Relaxed structures: Im-3m Li(110) on Pm-3n Nb3Ge(110)

9 cells of Li(110) on 2 of Nb3Ge(110), with [1-1-1] along [1-11]; the film is strained by −1.5% and −1.5% in the plane and +1.0% along its normal. The learned potential PET-MAD placed the film on the substrate, for up to three pairs of terminations. DFT then relaxed up to 6 Å on each side of the interface, with the rest of the substrate held and the rest of the film rigid, and the same atoms of each slab alone.

The interface (16 Ge, 45 Li and 48 Nb atoms), relaxed in r2SCAN+rVV10:
109
Lattice="5.1336 7.26 0 -5.1336 7.26 0 0 0 38.4" pbc="T T F"
Nb -0.002 4.376 6.829
Nb -2.566 6.532 6.83
Nb 2.567 6.532 6.83
Nb -0.002 11.636 6.829
Nb -1.288 1.824 7.742
Nb -3.851 9.072 7.745
Nb -1.289 9.084 7.742
Nb 1.283 9.072 7.745
Nb -2.566 4.616 8.388
Nb 2.567 4.616 8.388
Nb 0.001 6.28 8.386
Nb 0.001 13.54 8.386
Ge -0.001 3.642 9.503
Ge -2.567 7.249 9.505
Ge 2.567 7.249 9.505
Ge -0.001 10.902 9.503
Nb 0 0.893 10.271
Nb 0 8.153 10.271
Nb -2.568 9.999 10.269
Nb 2.566 9.999 10.269
Nb -3.849 5.443 11.232
Nb -1.283 5.445 11.231
Nb 1.285 5.443 11.232
Nb 3.85 5.445 11.231
Nb 0 2.723 12.124
Nb -2.567 8.168 12.124
Nb 2.567 8.168 12.124
Nb 0 9.982 12.124
Ge 0 0 13.031
Ge -2.567 3.63 13.031
Ge 2.567 3.63 13.031
Ge 0 7.26 13.031
Nb 0 4.537 13.939
Nb -2.567 6.352 13.939
Nb 2.567 6.353 13.939
Nb 0 11.797 13.939
Nb -1.283 1.815 14.846
Nb 1.283 1.815 14.846
Nb -1.283 9.075 14.846
Nb 1.283 9.075 14.846
Nb -2.569 4.537 15.792
Nb 2.563 4.544 15.793
Nb 0.002 6.346 15.792
Nb -0.002 13.61 15.793
Ge -0.004 3.646 16.649
Ge -2.568 7.25 16.63
Ge -0.003 10.899 16.633
Ge 2.568 7.242 16.652
Nb -0.004 1.001 17.567
Nb 0.001 8.245 17.553
Nb -2.57 9.903 17.551
Nb 2.568 9.885 17.568
Nb 1.28 12.705 18.436
Nb 1.281 5.443 18.464
Nb -1.296 5.458 18.467
Nb -1.278 12.69 18.477
Nb -0.056 2.857 19.437
Nb 2.614 8.036 19.449
Nb -2.563 8.058 19.376
Nb -0.007 10.085 19.382
Ge -5.067 7.334 20.078
Ge -0.004 7.381 20.104
Ge -2.571 10.755 20.106
Ge 2.495 10.825 20.072
Li 2.528 5.789 21.335
Li -0.059 5.082 21.352
Li -2.691 6.109 21.424
Li 0.051 12.021 21.442
Li -1.298 9.065 21.9
Li 1.166 2.197 21.959
Li 1.344 8.596 22.004
Li -1.789 3.104 22.333
Li 4.296 7.688 22.355
Li -0.839 7.223 24.137
Li -2.048 10.825 24.125
Li 0.234 4.109 24.314
Li 2.011 6.634 24.281
Li -2.644 4.961 24.401
Li -3.601 8.156 24.443
Li 0.72 9.889 24.439
Li -0.269 13.062 24.45
Li 3.657 8.992 24.679
Li 0.788 2.541 26.792
Li -2.063 3.347 26.792
Li 2.5 4.96 26.792
Li -0.352 5.767 26.792
Li -3.204 6.574 26.792
Li 4.211 7.381 26.792
Li 1.359 8.187 26.792
Li -1.493 8.994 26.792
Li 0.218 11.414 26.792
Li 0.219 4.157 29.224
Li -2.633 4.963 29.224
Li 1.93 6.577 29.224
Li -0.922 7.383 29.224
Li -3.774 8.19 29.224
Li 3.641 8.997 29.224
Li 0.789 9.803 29.224
Li -2.063 10.61 29.224
Li -0.352 13.03 29.224
Li 0.788 2.544 31.602
Li -2.064 3.351 31.602
Li 2.499 4.964 31.602
Li -0.353 5.771 31.602
Li -3.205 6.577 31.602
Li 4.21 7.384 31.602
Li 1.358 8.191 31.602
Li -1.494 8.997 31.602
Li 0.217 11.417 31.602

The slab of Pm-3n Nb3Ge(110) alone (16 Ge and 48 Nb atoms), relaxed in r2SCAN+rVV10:
64
Lattice="5.1336 7.26 0 -5.1336 7.26 0 0 0 26.88" pbc="T T F"
Nb -0.002 4.376 6.826
Nb -2.566 6.532 6.828
Nb 2.567 6.532 6.828
Nb -0.002 11.636 6.826
Nb -1.288 1.824 7.74
Nb -3.851 9.072 7.743
Nb -1.289 9.084 7.74
Nb 1.283 9.072 7.743
Nb -2.566 4.616 8.386
Nb 2.567 4.616 8.386
Nb 0.001 6.28 8.384
Nb 0.001 13.54 8.384
Ge -0.001 3.642 9.5
Ge -2.567 7.249 9.502
Ge 2.567 7.249 9.502
Ge -0.001 10.902 9.5
Nb 0 0.893 10.268
Nb 0 8.153 10.268
Nb -2.568 9.999 10.267
Nb 2.566 9.999 10.267
Nb -3.849 5.443 11.229
Nb -1.283 5.445 11.229
Nb 1.285 5.443 11.229
Nb 3.85 5.445 11.229
Nb 0 2.723 12.122
Nb -2.567 8.168 12.122
Nb 2.567 8.168 12.122
Nb 0 9.982 12.122
Ge 0 0 13.029
Ge -2.567 3.63 13.029
Ge 2.567 3.63 13.029
Ge 0 7.26 13.029
Nb 0 4.537 13.937
Nb -2.567 6.352 13.937
Nb 2.567 6.353 13.937
Nb 0 11.797 13.937
Nb -1.283 1.815 14.844
Nb 1.283 1.815 14.844
Nb -1.283 9.075 14.844
Nb 1.283 9.075 14.844
Nb -2.566 4.541 15.79
Nb 2.567 4.541 15.79
Nb 0 6.349 15.789
Nb 0 13.609 15.789
Ge 0 3.653 16.649
Ge -2.567 7.237 16.649
Ge 2.567 7.237 16.649
Ge 0 10.913 16.649
Nb 0 1.01 17.521
Nb 0 8.27 17.521
Nb -2.567 9.88 17.521
Nb 2.566 9.88 17.521
Nb -3.85 5.445 18.515
Nb -1.283 5.445 18.515
Nb 1.284 5.445 18.515
Nb 3.851 5.445 18.515
Nb 0.001 2.853 19.419
Nb -2.566 8.037 19.419
Nb 2.568 8.037 19.419
Nb 0.001 10.113 19.419
Ge 0.001 0.151 20.033
Ge 0.001 7.411 20.033
Ge -2.566 10.738 20.033
Ge 2.568 10.738 20.033

The strained slab of Im-3m Li(110) alone (45 Li atoms), relaxed in r2SCAN+rVV10:
45
Lattice="5.1336 7.26 0 -5.1336 7.26 0 0 0 23.04" pbc="T T F"
Li 0.767 2.534 6.714
Li -2.085 3.341 6.714
Li 2.478 4.954 6.714
Li -0.374 5.761 6.714
Li -3.226 6.567 6.714
Li 4.189 7.374 6.714
Li 1.337 8.181 6.714
Li -1.515 8.987 6.714
Li 0.196 11.407 6.714
Li 0.199 4.147 9.09
Li -2.653 4.954 9.09
Li 1.91 6.567 9.09
Li -0.942 7.374 9.09
Li -3.794 8.18 9.09
Li 3.621 8.987 9.09
Li 0.769 9.794 9.09
Li -2.082 10.601 9.09
Li -0.371 13.021 9.09
Li 0.768 2.53 11.517
Li -2.083 3.337 11.517
Li 2.48 4.95 11.517
Li -0.372 5.757 11.517
Li -3.224 6.563 11.517
Li 4.191 7.37 11.517
Li 1.339 8.177 11.517
Li -1.513 8.983 11.517
Li 0.198 11.403 11.517
Li 0.199 4.146 13.949
Li -2.653 4.953 13.949
Li 1.91 6.566 13.949
Li -0.942 7.373 13.949
Li -3.794 8.18 13.949
Li 3.621 8.986 13.949
Li 0.769 9.793 13.949
Li -2.083 10.599 13.949
Li -0.372 13.019 13.949
Li 0.768 2.534 16.326
Li -2.084 3.34 16.326
Li 2.479 4.954 16.326
Li -0.373 5.76 16.326
Li -3.225 6.567 16.326
Li 4.19 7.373 16.326
Li 1.338 8.18 16.326
Li -1.514 8.987 16.326
Li 0.197 11.407 16.326

The interface (16 Ge, 45 Li and 48 Nb atoms), relaxed in r2SCAN+rVV10:
109
Lattice="5.1336 7.26 0 -5.1336 7.26 0 0 0 38.4" pbc="T T F"
Ge -2.564 3.7 6.871
Ge 2.569 3.7 6.871
Ge 0.001 7.204 6.869
Ge 0.001 14.464 6.869
Nb 0.002 4.425 7.481
Nb -2.567 6.484 7.479
Nb 2.567 6.484 7.479
Nb 0.002 11.685 7.481
Nb -1.28 1.822 8.435
Nb 1.285 1.819 8.436
Nb -1.28 9.082 8.435
Nb 1.285 9.079 8.436
Nb -2.566 4.642 9.365
Nb 2.568 4.642 9.365
Nb -0.001 6.257 9.368
Nb -0.001 13.517 9.368
Ge -0.001 3.614 10.268
Ge -2.567 7.282 10.268
Ge 2.566 7.282 10.268
Ge -0.001 10.874 10.268
Nb 0.001 0.92 11.139
Nb 0.001 8.18 11.139
Nb -2.568 9.976 11.14
Nb 2.566 9.976 11.14
Nb -3.85 5.445 12.069
Nb -1.283 5.445 12.069
Nb 1.283 5.445 12.069
Nb 3.85 5.445 12.069
Nb 0 2.723 12.976
Nb -2.567 8.168 12.976
Nb 2.567 8.168 12.976
Nb 0 9.982 12.976
Ge 0 0 13.884
Ge -2.567 3.63 13.884
Ge 2.567 3.63 13.884
Ge 0 7.26 13.884
Nb 0 4.537 14.791
Nb -2.567 6.352 14.791
Nb 2.567 6.353 14.791
Nb 0 11.797 14.791
Nb -1.281 1.81 15.695
Nb -3.846 9.079 15.691
Nb -1.285 9.075 15.703
Nb 1.279 9.072 15.692
Nb -2.574 4.516 16.605
Nb 2.56 4.543 16.635
Nb -0.001 6.359 16.622
Nb 0.006 13.616 16.61
Ge 0.005 3.632 17.422
Ge -2.567 7.237 17.424
Ge 2.557 7.271 17.442
Ge -0.009 10.904 17.425
Nb -0.002 0.963 18.499
Nb -0.046 8.228 18.525
Nb 2.568 9.895 18.512
Nb -2.536 9.934 18.56
Nb -1.267 5.429 19.242
Nb 1.279 5.447 19.174
Nb 3.853 5.473 19.194
Nb 1.304 12.661 19.314
Nb -0.076 2.864 20.062
Nb -2.78 7.941 20.065
Nb 2.54 7.99 20.144
Nb 0.14 10.144 20.072
Li 2.521 3.838 21.318
Li 0.046 7.339 21.278
Li 4.983 7.271 21.403
Li 2.637 10.596 21.566
Li -0.119 4.876 22.104
Li -0.001 11.968 22.139
Li -2.662 6.185 22.223
Li -1.413 9.031 22.466
Li 0.88 2.023 22.7
Li 2.472 6.291 22.869
Li 1.017 9.652 23.825
Li 3.752 8.781 24.122
Li -0.188 7.036 24.393
Li -2.246 4.666 24.534
Li -1.609 10.82 24.488
Li 0.115 13.261 24.51
Li 0.694 4.017 24.616
Li -2.966 7.992 24.615
Li 1.246 2.423 26.843
Li -1.606 3.229 26.843
Li 2.958 4.843 26.843
Li 0.106 5.649 26.843
Li -2.746 6.456 26.843
Li 4.669 7.263 26.843
Li 1.817 8.069 26.843
Li -1.035 8.876 26.843
Li 0.676 11.296 26.843
Li -1.034 1.619 29.274
Li 0.677 4.039 29.274
Li -2.175 4.846 29.274
Li 2.388 6.459 29.274
Li -0.464 7.266 29.274
Li -3.316 8.072 29.274
Li 1.247 9.686 29.274
Li -1.605 10.492 29.274
Li 0.106 12.912 29.274
Li 1.245 2.426 31.652
Li -1.606 3.233 31.652
Li 2.957 4.846 31.652
Li 0.105 5.653 31.652
Li -2.747 6.459 31.652
Li 4.668 7.266 31.652
Li 1.816 8.073 31.652
Li -1.036 8.879 31.652
Li 0.675 11.3 31.652

The interface (16 Ge, 45 Li and 48 Nb atoms), relaxed in r2SCAN+rVV10:
109
Lattice="5.1336 7.26 0 -5.1336 7.26 0 0 0 38.4" pbc="T T F"
Ge 0 7.198 6.712
Ge 0 14.458 6.712
Nb -2.567 6.614 7.373
Nb 2.566 6.614 7.373
Nb 0 4.489 7.458
Nb 0 11.749 7.458
Nb -1.271 1.802 8.322
Nb -3.86 9.056 8.325
Nb -1.271 9.062 8.322
Nb 1.274 9.056 8.325
Nb -2.564 4.619 9.03
Nb 2.569 4.619 9.03
Nb -0.001 6.266 9.215
Nb -0.001 13.526 9.215
Ge 0 3.626 10.133
Ge -2.568 7.256 10.129
Ge 2.565 7.256 10.129
Ge 0 10.886 10.133
Nb -2.566 10.011 10.932
Nb 2.567 10.011 10.932
Nb 0 0.935 10.956
Nb 0 8.195 10.956
Nb -3.848 5.442 11.902
Nb -1.284 5.444 11.901
Nb 1.285 5.442 11.902
Nb 3.85 5.444 11.901
Nb 0 2.723 12.788
Nb -2.567 8.168 12.788
Nb 2.567 8.168 12.788
Nb 0 9.982 12.788
Ge 0 0 13.696
Ge -2.567 3.63 13.696
Ge 2.567 3.63 13.696
Ge 0 7.26 13.696
Nb 0 4.537 14.603
Nb -2.567 6.352 14.603
Nb 2.567 6.353 14.603
Nb 0 11.797 14.603
Nb -1.276 1.822 15.511
Nb 1.275 1.822 15.509
Nb -1.279 9.078 15.507
Nb 1.276 9.079 15.505
Nb 2.564 4.548 16.421
Nb -2.574 4.551 16.429
Nb -0.003 6.377 16.449
Nb -0.002 13.644 16.444
Ge 0.001 3.642 17.281
Ge -2.569 7.268 17.263
Ge 2.564 7.259 17.259
Ge -0.008 10.912 17.272
Nb -2.558 9.931 18.206
Nb 2.56 9.931 18.206
Nb -0.005 0.996 18.34
Nb 0.005 8.247 18.32
Nb 1.299 5.445 19.064
Nb -3.858 5.488 19.072
Nb -1.298 5.472 19.063
Nb 3.838 5.47 19.098
Nb -2.647 8.129 19.948
Nb 2.559 8.134 19.906
Nb -0.008 2.959 19.997
Nb 0.024 10.195 19.965
Ge -2.569 3.647 20.75
Ge -2.532 10.788 20.771
Li 0.047 7.354 21.11
Li 4.994 7.432 21.321
Li 2.438 5.796 21.993
Li -2.725 6.115 21.999
Li -0.368 4.766 22.086
Li 0.057 11.841 22.126
Li -1.264 9.186 22.528
Li 1.188 2.33 22.62
Li 2.027 9.248 22.575
Li -0.636 7.059 24.394
Li -1.034 1.798 24.542
Li -2.55 4.673 24.548
Li -1.956 11.069 24.558
Li -0.062 13.332 24.617
Li 2.167 6.833 24.662
Li 0.455 4.302 24.832
Li -3.19 8.134 24.778
Li 0.591 9.777 24.855
Li 0.986 2.61 27.088
Li -1.866 3.417 27.088
Li 2.697 5.03 27.088
Li -0.154 5.837 27.088
Li -3.006 6.644 27.088
Li 4.409 7.45 27.088
Li 1.557 8.257 27.088
Li -1.295 9.064 27.088
Li 0.416 11.484 27.088
Li 0.416 4.227 29.52
Li -2.435 5.033 29.52
Li 2.128 6.647 29.52
Li -0.724 7.453 29.52
Li -3.576 8.26 29.52
Li 3.839 9.067 29.52
Li 0.987 9.873 29.52
Li -1.865 10.68 29.52
Li -0.154 13.1 29.52
Li 0.985 2.614 31.897
Li -1.867 3.421 31.897
Li 2.696 5.034 31.897
Li -0.155 5.841 31.897
Li -3.007 6.647 31.897
Li 4.408 7.454 31.897
Li 1.556 8.261 31.897
Li -1.296 9.067 31.897
Li 0.415 11.487 31.897
